Relaxed structures from a DFT study of Se on Rh's site at the intrinsic stacking fault on (111) in Rh (Fm-3m)

They can include metastable forms and reference structures, such as a clean host or a free molecule. Learned potentials proposed many of the starting structures, and made any amorphous part.

A guest at one site (Rh131Se), relaxed in r2SCAN:
132
Lattice="8.0634 -4.6554 0 0 9.3109 0 0 0 24.1441" pbc="T T T"
Rh 4.032 -2.327 -0.002
Rh 5.375 0 -0.002
Rh 6.719 2.328 -0.002
Rh 0.001 4.655 -0.002
Rh 2.687 4.655 -0.002
Rh 5.376 4.655 -0.002
Rh 5.375 -3.103 2.188
Rh 1.344 -0.776 2.19
Rh 4.034 -0.777 2.193
Rh 6.719 -0.776 2.188
Rh 0 1.552 2.19
Rh 2.688 1.552 2.19
Rh 5.376 1.553 2.188
Rh 1.344 3.882 2.193
Rh 4.033 3.88 2.188
Rh 6.718 3.878 2.193
Rh 0 6.206 2.188
Rh 2.687 6.206 2.188
Rh 2.689 -1.551 4.381
Rh 5.38 -1.554 4.387
Rh 1.344 0.776 4.386
Rh 4.031 0.774 4.381
Rh 6.72 0.776 4.381
Rh 0.002 3.104 4.381
Rh 2.686 3.104 4.381
Rh 5.371 3.101 4.387
Rh 8.063 3.105 4.381
Rh 1.344 5.436 4.387
Rh 4.032 5.431 4.381
Rh 6.72 5.43 4.381
Rh 6.713 -2.324 6.568
Rh 0.001 0 6.578
Rh 2.687 0 6.578
Rh 5.374 0.002 6.579
Rh 8.063 -0.003 6.579
Rh 1.344 2.327 6.578
Rh 4.038 2.332 6.568
Rh 6.722 2.328 6.579
Rh 2.689 4.653 6.579
Rh 5.377 4.657 6.579
Rh 1.344 6.976 6.568
Rh 4.029 6.984 6.579
Rh 5.373 -3.1 8.768
Rh 8.054 -3.098 8.76
Rh 4.028 -0.774 8.771
Rh 6.715 -0.775 8.768
Rh 2.697 1.557 8.76
Rh 5.379 1.556 8.768
Rh 1.344 3.875 8.771
Rh 4.037 3.88 8.768
Rh 6.723 3.882 8.771
Rh 0.002 6.203 8.768
Rh 2.686 6.203 8.768
Rh 1.344 8.524 8.76
Rh 5.382 -1.556 10.967
Rh 8.057 -1.525 10.962
Se 1.344 0.776 11.017
Rh 4.058 0.768 10.962
Rh 6.72 0.776 10.966
Rh 2.694 3.13 10.962
Rh 5.369 3.1 10.967
Rh 8.044 3.085 10.962
Rh 1.344 5.439 10.967
Rh 4.032 5.431 10.966
Rh 6.694 5.424 10.962
Rh 2.707 7.74 10.962
Rh 5.374 -3.102 13.184
Rh 8.046 -3.094 13.18
Rh 4.03 -0.775 13.18
Rh 6.717 -0.775 13.184
Rh 2.705 1.562 13.18
Rh 5.378 1.554 13.184
Rh 1.344 3.878 13.18
Rh 4.034 3.88 13.184
Rh 6.721 3.88 13.18
Rh 0.001 6.205 13.184
Rh 2.687 6.205 13.184
Rh 1.344 8.515 13.18
Rh 5.378 -1.553 15.375
Rh 2.69 -1.55 15.373
Rh 1.344 0.776 15.37
Rh 4.031 0.773 15.373
Rh 6.72 0.776 15.372
Rh 0.003 3.105 15.373
Rh 2.685 3.105 15.373
Rh 5.373 3.102 15.375
Rh 8.061 3.106 15.373
Rh 1.344 5.434 15.375
Rh 4.032 5.431 15.372
Rh 6.72 5.428 15.373
Rh 4.03 -2.326 17.56
Rh 6.718 -2.327 17.563
Rh 0.001 0 17.56
Rh 2.687 0 17.56
Rh 5.373 0.001 17.56
Rh 1.344 2.327 17.56
Rh 4.033 2.329 17.563
Rh 6.722 2.329 17.56
Rh 0 4.653 17.56
Rh 2.688 4.653 17.56
Rh 5.378 4.657 17.56
Rh 1.344 6.981 17.563
Rh 1.344 -0.776 19.756
Rh 4.032 -0.776 19.757
Rh 6.72 -0.775 19.756
Rh 0 1.552 19.756
Rh 2.688 1.552 19.756
Rh 5.376 1.551 19.756
Rh 8.063 1.551 19.756
Rh 1.344 3.88 19.757
Rh 4.032 3.88 19.756
Rh 6.719 3.879 19.757
Rh 2.689 6.207 19.756
Rh 5.375 6.207 19.756
Rh 6.719 -3.879 21.949
Rh 2.688 -1.552 21.949
Rh 5.375 -1.551 21.949
Rh 1.344 0.776 21.95
Rh 4.032 0.776 21.949
Rh 6.72 0.776 21.949
Rh 0 3.104 21.949
Rh 2.688 3.104 21.949
Rh 5.377 3.104 21.949
Rh 1.344 5.43 21.949
Rh 4.032 5.431 21.949
Rh 0 7.759 21.949
Rh 6.72 -2.328 24.141
Rh 0 0 24.141
Rh 2.688 0 24.141
Rh 1.344 2.328 24.141
Rh 4.032 2.328 24.141
Rh 1.344 6.983 24.141

A guest at one site (Rh131Se), relaxed in r2SCAN:
132
Lattice="8.0634 -4.6554 0 0 9.3109 0 0 0 24.1441" pbc="T T T"
Rh 5.377 -0.001 -0.002
Rh 2.688 4.657 -0.002
Rh 8.062 4.655 -0.002
Rh 5.376 -3.104 2.188
Rh 1.343 -0.776 2.185
Rh 4.033 -0.776 2.185
Rh 6.723 -0.778 2.194
Rh -0.001 1.551 2.185
Rh 2.688 1.552 2.186
Rh 5.376 1.551 2.185
Rh 1.344 3.88 2.185
Rh 4.031 3.88 2.185
Rh 6.716 3.878 2.194
Rh 0 6.207 2.188
Rh 2.688 6.211 2.194
Rh 6.722 -3.877 4.384
Rh 5.372 -1.551 4.384
Rh 8.059 -1.549 4.372
Rh 1.345 0.777 4.377
Rh 4.03 0.777 4.377
Rh 6.717 0.778 4.384
Rh 2.688 3.102 4.377
Rh 5.38 3.106 4.372
Rh 1.343 5.428 4.384
Rh 4.033 5.428 4.384
Rh 0.003 7.76 4.384
Rh 2.688 7.754 4.372
Rh 6.714 -2.324 6.579
Rh 0.004 0.002 6.582
Rh 2.688 -0.016 6.56
Rh 5.372 0.002 6.582
Rh 8.058 0.003 6.579
Rh 1.33 2.336 6.56
Rh 4.045 2.336 6.56
Rh 6.725 2.331 6.579
Rh 2.688 4.651 6.582
Rh 5.381 4.658 6.579
Rh 1.344 6.977 6.579
Rh 4.031 6.977 6.579
Rh 5.376 -3.104 8.776
Rh 8.044 -3.103 8.773
Rh 4.041 -0.793 8.773
Rh 6.722 -0.777 8.778
Se 2.688 1.552 8.79
Rh 5.395 1.552 8.773
Rh 1.334 3.896 8.773
Rh 4.042 3.896 8.773
Rh 6.717 3.878 8.778
Rh 0 6.207 8.776
Rh 2.688 6.21 8.778
Rh 1.334 8.518 8.773
Rh 5.379 -1.552 10.971
Rh 2.688 -1.546 10.97
Rh 1.333 0.77 10.98
Rh 4.043 0.77 10.98
Rh 6.721 0.774 10.971
Rh 0.005 3.101 10.97
Rh 2.688 3.116 10.98
Rh 5.371 3.101 10.97
Rh 8.061 3.103 10.971
Rh 1.345 5.434 10.971
Rh 4.031 5.434 10.971
Rh 6.718 5.429 10.971
Rh 5.376 -3.104 13.18
Rh 1.345 -0.776 13.184
Rh 4.031 -0.776 13.184
Rh 6.718 -0.775 13.184
Rh 0 1.552 13.184
Rh 2.688 1.552 13.181
Rh 5.375 1.552 13.184
Rh 1.344 3.879 13.184
Rh 4.032 3.879 13.184
Rh 6.722 3.881 13.184
Rh 0 6.207 13.18
Rh 2.688 6.205 13.184
Rh 6.72 -3.878 15.369
Rh 5.374 -1.552 15.369
Rh 8.063 -1.551 15.372
Rh 1.343 0.776 15.371
Rh 4.032 0.776 15.371
Rh 6.719 0.778 15.369
Rh 2.688 3.104 15.371
Rh 5.377 3.104 15.372
Rh 1.343 5.43 15.369
Rh 4.033 5.43 15.369
Rh 0.002 7.759 15.369
Rh 2.688 7.758 15.372
Rh 4.032 -2.327 17.559
Rh 6.72 -2.329 17.559
Rh 0 0 17.559
Rh 2.688 0 17.56
Rh 5.375 0 17.559
Rh 1.344 2.328 17.56
Rh 4.032 2.328 17.56
Rh 6.719 2.327 17.559
Rh 0.001 4.655 17.559
Rh 2.688 4.655 17.559
Rh 5.375 4.655 17.559
Rh 1.343 6.984 17.559
Rh 5.376 -3.104 19.755
Rh 8.063 -3.103 19.755
Rh 4.032 -0.777 19.755
Rh 6.719 -0.776 19.755
Rh 2.688 1.552 19.755
Rh 5.376 1.552 19.755
Rh 1.343 3.88 19.755
Rh 4.033 3.88 19.755
Rh 6.72 3.88 19.755
Rh 0 6.207 19.755
Rh 2.688 6.206 19.755
Rh 1.344 8.534 19.755
Rh 6.72 -3.879 21.948
Rh 2.688 -1.552 21.948
Rh 5.375 -1.551 21.948
Rh 1.344 0.776 21.946
Rh 4.031 0.776 21.946
Rh 6.719 0.776 21.948
Rh 0 3.104 21.948
Rh 2.688 3.103 21.946
Rh 5.376 3.104 21.948
Rh 1.344 5.431 21.948
Rh 4.031 5.431 21.948
Rh 0 7.76 21.948
Rh 4.031 -2.328 24.139
Rh 6.719 -2.327 24.139
Rh 2.688 0 24.139
Rh 1.344 2.328 24.139
Rh 4.032 2.328 24.139
Rh 6.72 2.328 24.139
Rh -0.001 4.655 24.139
Rh 5.376 4.655 24.139
Rh 1.344 6.983 24.139

A guest at one site (Rh131Se), relaxed in r2SCAN:
132
Lattice="8.0634 -4.6554 0 0 9.3109 0 0 0 24.1441" pbc="T T T"
Rh 4.036 -2.33 0
Rh 4.027 2.325 0
Rh 0 4.66 0
Rh 5.371 -3.101 2.18
Rh 1.343 -0.775 2.181
Rh 4.03 -0.773 2.189
Rh 6.718 -0.779 2.189
Rh 0 1.551 2.181
Rh 2.692 1.554 2.18
Rh 5.379 1.552 2.189
Rh 1.346 3.876 2.189
Rh 4.034 3.883 2.189
Rh 6.72 3.88 2.181
Rh 0 6.202 2.18
Rh 2.684 6.207 2.189
Rh 6.709 -3.874 4.359
Rh 5.37 -1.55 4.382
Rh 2.683 -1.549 4.384
Rh 1.354 0.782 4.359
Rh 4.036 0.78 4.382
Rh 6.721 0.77 4.382
Rh 0 3.098 4.384
Rh 2.694 3.105 4.382
Rh 5.38 3.106 4.384
Rh 1.342 5.425 4.382
Rh 4.027 5.436 4.382
Rh 0 7.747 4.359
Rh 4.03 -2.327 6.583
Rh 6.709 -2.312 6.581
Se 0 0 6.637
Rh 2.707 0.001 6.581
Rh 5.376 0 6.584
Rh 1.355 2.344 6.581
Rh 4.033 2.328 6.583
Rh 6.711 2.31 6.581
Rh 0 4.654 6.583
Rh 2.688 4.655 6.584
Rh 5.356 4.657 6.581
Rh 1.353 6.966 6.581
Rh 5.378 -3.105 8.776
Rh 1.356 -0.783 8.799
Rh 4.037 -0.781 8.779
Rh 6.721 -0.769 8.779
Rh 5.369 1.55 8.779
Rh 0 1.565 8.799
Rh 2.686 1.551 8.776
Rh 1.342 3.886 8.779
Rh 4.027 3.875 8.779
Rh 6.708 3.873 8.799
Rh 0 6.21 8.776
Rh 2.694 6.205 8.779
Rh 6.72 -3.88 10.977
Rh 2.692 -1.554 10.98
Rh 5.378 -1.552 10.968
Rh 1.343 0.776 10.977
Rh 4.03 0.774 10.968
Rh 6.718 0.778 10.968
Rh 0 3.108 10.98
Rh 2.685 3.104 10.968
Rh 5.372 3.101 10.98
Rh 1.345 5.434 10.968
Rh 4.033 5.429 10.968
Rh 0 7.76 10.977
Rh 5.374 -3.102 13.181
Rh 1.346 -0.777 13.182
Rh 4.031 -0.777 13.179
Rh 6.721 -0.776 13.179
Rh 0 1.554 13.182
Rh 2.69 1.553 13.181
Rh 5.375 1.553 13.179
Rh 1.342 3.879 13.179
Rh 4.033 3.878 13.179
Rh 6.718 3.878 13.182
Rh 0 6.205 13.181
Rh 2.688 6.209 13.179
Rh 6.719 -3.879 15.367
Rh 2.689 -1.553 15.368
Rh 5.376 -1.551 15.367
Rh 1.344 0.776 15.367
Rh 4.032 0.775 15.367
Rh 6.719 0.776 15.367
Rh 0 3.105 15.368
Rh 2.687 3.104 15.367
Rh 5.374 3.103 15.368
Rh 1.345 5.432 15.367
Rh 4.032 5.43 15.367
Rh 0 7.759 15.367
Rh 4.031 -2.328 17.559
Rh 6.719 -2.328 17.558
Rh 0 0 17.557
Rh 2.687 0 17.558
Rh 5.376 0 17.557
Rh 1.344 2.327 17.558
Rh 4.032 2.328 17.559
Rh 6.72 2.328 17.558
Rh 0 4.655 17.559
Rh 2.688 4.655 17.557
Rh 5.376 4.656 17.558
Rh 1.343 6.983 17.558
Rh 5.375 -3.104 19.754
Rh 1.344 -0.776 19.751
Rh 4.032 -0.776 19.753
Rh 6.72 -0.776 19.753
Rh 0 1.552 19.751
Rh 2.688 1.552 19.754
Rh 5.375 1.552 19.753
Rh 1.344 3.88 19.753
Rh 4.032 3.879 19.753
Rh 6.719 3.879 19.751
Rh 0 6.207 19.754
Rh 2.688 6.207 19.753
Rh 6.72 -3.88 21.945
Rh 2.688 -1.552 21.947
Rh 5.375 -1.552 21.945
Rh 1.344 0.776 21.945
Rh 4.032 0.777 21.945
Rh 6.72 0.775 21.945
Rh 0 3.103 21.947
Rh 2.689 3.104 21.945
Rh 5.376 3.104 21.947
Rh 1.344 5.43 21.945
Rh 4.031 5.432 21.945
Rh 0 7.759 21.945
Rh 6.72 -2.327 24.135
Rh 0 0 24.137
Rh 2.688 -0.001 24.135
Rh 5.376 0 24.138
Rh 1.343 2.329 24.135
Rh 6.718 2.328 24.135
Rh 2.688 4.655 24.138
Rh 5.375 4.654 24.135
Rh 1.345 6.983 24.135

A guest at one site (Rh131Se), relaxed in r2SCAN:
132
Lattice="8.0634 -4.6554 0 0 9.3109 0 0 0 24.1441" pbc="T T T"
Rh 5.376 -3.104 2.192
Rh 8.045 -3.104 2.193
Rh 4.041 -0.792 2.193
Rh 6.72 -0.776 2.193
Se 2.688 1.552 2.187
Rh 5.394 1.552 2.193
Rh 1.335 3.895 2.193
Rh 4.041 3.895 2.193
Rh 6.719 3.879 2.193
Rh 0 6.207 2.192
Rh 2.688 6.208 2.193
Rh 1.335 8.519 2.193
Rh 5.382 -1.554 4.391
Rh 2.688 -1.547 4.389
Rh 1.332 0.769 4.413
Rh 4.043 0.769 4.413
Rh 6.725 0.772 4.391
Rh 0.004 3.101 4.389
Rh 2.688 3.117 4.413
Rh 5.372 3.101 4.389
Rh 8.057 3.101 4.391
Rh 1.345 5.438 4.391
Rh 4.031 5.438 4.391
Rh 6.714 5.427 4.391
Rh 4.034 -2.324 6.586
Rh 6.722 -2.331 6.586
Rh 2.688 0.001 6.595
Rh 5.381 -0.003 6.598
Rh 1.345 2.327 6.595
Rh 4.031 2.327 6.595
Rh 6.717 2.324 6.586
Rh 0.004 4.655 6.586
Rh 2.688 4.661 6.598
Rh 5.371 4.655 6.586
Rh 8.058 4.652 6.598
Rh 1.342 6.987 6.586
Rh 5.376 -3.104 8.78
Rh 8.063 -3.102 8.783
Rh 4.031 -0.777 8.783
Rh 6.717 -0.774 8.775
Rh 2.688 1.552 8.78
Rh 5.377 1.553 8.783
Rh 1.342 3.88 8.783
Rh 4.033 3.88 8.783
Rh 6.722 3.881 8.775
Rh 0 6.207 8.78
Rh 2.688 6.204 8.775
Rh 1.345 8.534 8.783
Rh 6.719 -3.88 10.969
Rh 2.688 -1.552 10.965
Rh 5.376 -1.552 10.969
Rh 1.344 0.776 10.968
Rh 4.032 0.776 10.968
Rh 6.72 0.776 10.969
Rh 0 3.104 10.965
Rh 2.688 3.104 10.968
Rh 5.375 3.104 10.965
Rh 1.344 5.432 10.969
Rh 4.032 5.432 10.969
Rh 0 7.759 10.969
Rh 5.376 -3.104 13.175
Rh 1.343 -0.776 13.177
Rh 4.032 -0.776 13.177
Rh 6.719 -0.776 13.177
Rh 0 1.551 13.177
Rh 2.688 1.552 13.173
Rh 5.376 1.551 13.177
Rh 1.344 3.88 13.177
Rh 4.032 3.88 13.177
Rh 6.72 3.88 13.177
Rh 0 6.207 13.175
Rh 2.688 6.206 13.177
Rh 6.72 -3.88 15.365
Rh 2.688 -1.552 15.364
Rh 5.376 -1.552 15.365
Rh 1.344 0.776 15.362
Rh 4.032 0.776 15.362
Rh 6.72 0.776 15.365
Rh 0 3.104 15.364
Rh 2.688 3.104 15.362
Rh 5.376 3.104 15.364
Rh 1.344 5.431 15.365
Rh 4.032 5.431 15.365
Rh 0 7.759 15.365
Rh 4.032 -2.328 17.553
Rh 6.719 -2.327 17.553
Rh 0.001 0 17.557
Rh 2.688 -0.001 17.553
Rh 5.375 0 17.557
Rh 1.343 2.328 17.553
Rh 4.032 2.328 17.553
Rh 6.72 2.328 17.553
Rh 0 4.656 17.553
Rh 2.688 4.655 17.557
Rh 5.376 4.656 17.553
Rh 1.344 6.983 17.553
Rh 5.376 -3.104 19.75
Rh 1.343 -0.776 19.747
Rh 4.032 -0.776 19.747
Rh -0.001 1.551 19.747
Rh 2.688 1.552 19.748
Rh 5.376 1.551 19.747
Rh 1.344 3.88 19.747
Rh 4.032 3.88 19.747
Rh 0 6.207 19.75
Rh 6.723 -0.778 19.755
Rh 6.716 3.878 19.755
Rh 2.688 6.211 19.755
Rh 6.722 -3.876 21.946
Rh 5.372 -1.551 21.946
Rh 8.059 -1.549 21.935
Rh 1.345 0.777 21.938
Rh 4.03 0.777 21.938
Rh 6.717 0.779 21.946
Rh 2.688 3.102 21.938
Rh 5.38 3.106 21.935
Rh 1.342 5.428 21.946
Rh 4.033 5.428 21.946
Rh 0.004 7.76 21.946
Rh 2.688 7.753 21.935
Rh 6.715 -2.324 24.138
Rh 0.003 0.002 24.141
Rh 2.688 -0.013 24.117
Rh 5.372 0.002 24.141
Rh 8.058 0.002 24.138
Rh 1.332 2.334 24.117
Rh 4.043 2.334 24.117
Rh 6.724 2.332 24.138
Rh 2.688 4.651 24.141
Rh 5.381 4.657 24.138
Rh 1.345 6.977 24.138
Rh 4.031 6.977 24.138

A guest at one site (Rh131Se), relaxed in r2SCAN:
132
Lattice="8.0634 -4.6554 0 0 9.3109 0 0 0 24.1441" pbc="T T T"
Rh 4.032 -2.328 -0.002
Rh 6.71 -2.312 -0.002
Se 0 0 -0.002
Rh 2.706 0 -0.002
Rh 5.376 0 -0.002
Rh 1.353 2.344 -0.002
Rh 4.032 2.328 -0.002
Rh 6.71 2.312 -0.002
Rh 0 4.655 -0.002
Rh 2.688 4.655 -0.002
Rh 5.357 4.655 -0.002
Rh 1.353 6.967 -0.002
Rh 5.379 -3.106 2.194
Rh 1.354 -0.782 2.219
Rh 4.036 -0.78 2.196
Rh 6.721 -0.77 2.196
Rh 2.684 1.55 2.194
Rh 0 1.564 2.219
Rh 5.37 1.55 2.196
Rh 1.342 3.885 2.196
Rh 4.027 3.875 2.196
Rh 6.709 3.874 2.219
Rh 0 6.211 2.194
Rh 2.694 6.206 2.196
Rh 6.72 -3.88 4.398
Rh 2.693 -1.555 4.4
Rh 5.379 -1.552 4.389
Rh 1.343 0.776 4.398
Rh 4.029 0.773 4.389
Rh 6.718 0.779 4.389
Rh 0 3.11 4.4
Rh 2.684 3.103 4.389
Rh 5.37 3.1 4.4
Rh 1.345 5.435 4.389
Rh 4.034 5.428 4.389
Rh 0 7.76 4.398
Rh 4.028 -2.326 6.582
Rh 6.719 -2.328 6.591
Rh 0 0 6.588
Rh 2.688 0 6.591
Rh 5.376 0 6.588
Rh 1.344 2.328 6.591
Rh 4.035 2.33 6.582
Rh 6.72 2.328 6.591
Rh 0 4.652 6.582
Rh 2.688 4.655 6.588
Rh 5.376 4.656 6.591
Rh 1.344 6.983 6.591
Rh 5.374 -3.102 8.775
Rh 1.344 -0.776 8.78
Rh 4.033 -0.776 8.779
Rh 6.719 -0.775 8.779
Rh 0 1.552 8.78
Rh 2.69 1.553 8.775
Rh 5.375 1.551 8.779
Rh 1.344 3.881 8.779
Rh 4.031 3.879 8.779
Rh 6.719 3.879 8.78
Rh 0 6.205 8.775
Rh 2.689 6.207 8.779
Rh 6.72 -3.88 10.966
Rh 2.688 -1.552 10.967
Rh 5.375 -1.553 10.966
Rh 1.343 0.776 10.966
Rh 4.031 0.777 10.966
Rh 6.721 0.776 10.966
Rh 0 3.104 10.967
Rh 2.688 3.103 10.966
Rh 5.376 3.104 10.967
Rh 1.343 5.432 10.966
Rh 4.033 5.432 10.966
Rh 0 7.76 10.966
Rh 5.376 -3.104 13.174
Rh 1.343 -0.776 13.174
Rh 4.031 -0.777 13.175
Rh 6.721 -0.776 13.175
Rh 0 1.551 13.174
Rh 2.688 1.552 13.174
Rh 5.375 1.553 13.175
Rh 1.343 3.879 13.175
Rh 4.033 3.879 13.175
Rh 6.72 3.88 13.174
Rh 0 6.207 13.174
Rh 2.688 6.208 13.175
Rh 6.719 -3.879 15.361
Rh 2.69 -1.553 15.366
Rh 5.375 -1.551 15.362
Rh 1.344 0.776 15.361
Rh 4.033 0.776 15.362
Rh 6.719 0.775 15.362
Rh 0 3.106 15.366
Rh 2.689 3.104 15.362
Rh 5.374 3.102 15.366
Rh 1.344 5.43 15.362
Rh 4.031 5.432 15.362
Rh 0 7.759 15.361
Rh 6.72 -2.328 17.55
Rh 2.688 0 17.55
Rh 1.344 2.328 17.55
Rh 6.719 2.328 17.55
Rh 5.376 4.655 17.55
Rh 1.344 6.983 17.55
Rh 4.035 -2.33 17.559
Rh 0 0 17.553
Rh 5.376 0 17.553
Rh 4.028 2.326 17.559
Rh 0 4.659 17.559
Rh 2.688 4.655 17.553
Rh 5.37 -3.1 19.741
Rh 1.343 -0.776 19.743
Rh 0 1.551 19.743
Rh 2.693 1.555 19.741
Rh 6.72 3.88 19.743
Rh 0 6.201 19.741
Rh 4.029 -0.773 19.751
Rh 6.718 -0.779 19.751
Rh 5.379 1.552 19.751
Rh 1.345 3.876 19.751
Rh 4.034 3.883 19.751
Rh 2.684 6.208 19.751
Rh 6.709 -3.874 21.922
Rh 5.37 -1.55 21.944
Rh 2.684 -1.55 21.947
Rh 1.354 0.782 21.922
Rh 4.036 0.78 21.944
Rh 6.721 0.77 21.944
Rh 0 3.1 21.947
Rh 2.694 3.105 21.944
Rh 5.379 3.106 21.947
Rh 1.342 5.426 21.944
Rh 4.027 5.435 21.944
Rh 0 7.747 21.922
